Relaxed surfaces of Hg3Zr2 (I4/mmm)

Miller indices refer to the conventional cell with roughly a = 3.1 Å, c = 21.1 Å. A slab's termination, or an adsorbate's site, needn't be the most stable one. Unless it was free, the lattice is the bulk crystal's, which may come from another functional.

A (001) slab (Hg3Zr2), relaxed in RPBE:
5
Lattice="3.2264 0 0 0 3.2264 0 0 0 23.4656" pbc="T T F"
Hg 0 0 7.566
Zr 1.613 1.613 9.617
Hg 0 0 11.733
Zr 1.613 1.613 13.848
Hg 0 0 15.9

A (001) slab with H added as an adsorbate (HHg12Zr8), relaxed in RPBE with the first 12 atoms held:
21
Lattice="6.4528 0 0 0 6.4528 0 0 0 23.4656" pbc="T T F"
Hg 0 0 6.316
Hg 3.226 0 6.316
Hg 0 3.226 6.316
Hg 3.226 3.226 6.316
Zr 1.613 1.613 8.367
Zr 4.84 1.613 8.367
Zr 1.613 4.84 8.367
Zr 4.84 4.84 8.367
Hg 0 0 10.483
Hg 3.226 0 10.483
Hg 0 3.226 10.483
Hg 3.226 3.226 10.483
Zr 4.84 1.612 12.568
Zr 1.613 4.843 12.568
Zr 4.839 4.837 12.61
Zr 1.613 1.614 12.784
Hg 3.289 3.287 14.64
Hg 6.389 3.287 14.64
Hg 3.288 6.387 14.639
Hg 6.389 6.387 14.636
H 1.615 1.627 14.852

A (001) slab with H added as an adsorbate (HHg12Zr8), relaxed in RPBE with the first 12 atoms held:
21
Lattice="6.4528 0 0 0 6.4528 0 0 0 23.4656" pbc="T T F"
Hg 0 0 6.316
Hg 3.226 0 6.316
Hg 0 3.226 6.316
Hg 3.226 3.226 6.316
Zr 1.613 1.613 8.367
Zr 4.84 1.613 8.367
Zr 1.613 4.84 8.367
Zr 4.84 4.84 8.367
Hg 0 0 10.483
Hg 3.226 0 10.483
Hg 0 3.226 10.483
Hg 3.226 3.226 10.483
Zr 1.583 1.583 12.592
Zr 4.87 1.583 12.594
Zr 1.583 4.87 12.594
Zr 4.871 4.871 12.595
Hg 3.226 0.001 14.642
Hg 0.001 3.226 14.642
Hg 3.226 3.226 14.608
Hg -0.001 -0.001 14.954
H 0.005 0.005 16.666

A (001) slab with OH added as an adsorbate (HHg12OZr8), relaxed in RPBE with the first 12 atoms held:
22
Lattice="6.4528 0 0 0 6.4528 0 0 0 23.4656" pbc="T T F"
Hg 0 0 6.316
Hg 3.226 0 6.316
Hg 0 3.226 6.316
Hg 3.226 3.226 6.316
Zr 1.613 1.613 8.367
Zr 4.84 1.613 8.367
Zr 1.613 4.84 8.367
Zr 4.84 4.84 8.367
Hg 0 0 10.483
Hg 3.226 0 10.483
Hg 0 3.226 10.483
Hg 3.226 3.226 10.483
Zr 4.844 4.84 12.537
Zr 1.569 1.613 12.646
Zr 4.887 1.613 12.639
Zr 1.601 4.84 12.56
Hg 3.233 3.233 14.606
Hg 3.233 6.447 14.606
Hg 0.003 0.017 14.765
Hg 0.003 3.209 14.765
O 6.307 4.84 16.465
H 0.7 4.84 16.948

A (001) slab with OH added as an adsorbate (HHg12OZr8), relaxed in RPBE with the first 12 atoms held:
22
Lattice="6.4528 0 0 0 6.4528 0 0 0 23.4656" pbc="T T F"
Hg 0 0 6.316
Hg 3.226 0 6.316
Hg 0 3.226 6.316
Hg 3.226 3.226 6.316
Zr 1.613 1.613 8.367
Zr 4.84 1.613 8.367
Zr 1.613 4.84 8.367
Zr 4.84 4.84 8.367
Hg 0 0 10.483
Hg 3.226 0 10.483
Hg 0 3.226 10.483
Hg 3.226 3.226 10.483
Zr 1.613 1.613 12.511
Zr 4.841 1.614 12.588
Zr 1.614 4.841 12.588
Zr 4.872 4.872 12.695
Hg 3.232 3.232 14.633
Hg 3.191 0.032 14.7
Hg 0.032 3.191 14.7
Hg 6.39 6.39 14.758
O 1.177 1.177 16.278
H 0.956 0.956 17.202
